Relaxed surfaces of Mn3N (Cmmm)

Miller indices refer to the conventional cell with roughly a = 4.0 Å, b = 11.8 Å, c = 4.0 Å. A slab's termination, or an adsorbate's site, needn't be the most stable one. Unless it was free, the lattice is the bulk crystal's, which may come from another functional.

A (010) slab (12 Mn and 4 N atoms, net moment 1 μB), relaxed in r2SCAN:
16
Lattice="3.9085 0 0 0 4.0654 0 0 0 24.3846" pbc="T T F"
N 0 0 7.156
Mn 1.954 0 7.197
Mn 0 2.033 7.189
Mn 0 0 9.155
Mn 1.954 2.033 9.173
N 0 0 11.124
Mn 1.954 0 11.13
Mn 0 2.033 11.117
Mn 0 0 13.267
N 0 2.033 13.261
Mn 1.954 2.033 13.254
Mn 1.954 0 15.211
Mn 0 2.033 15.23
Mn 0 0 17.195
N 0 2.033 17.229
Mn 1.954 2.033 17.187
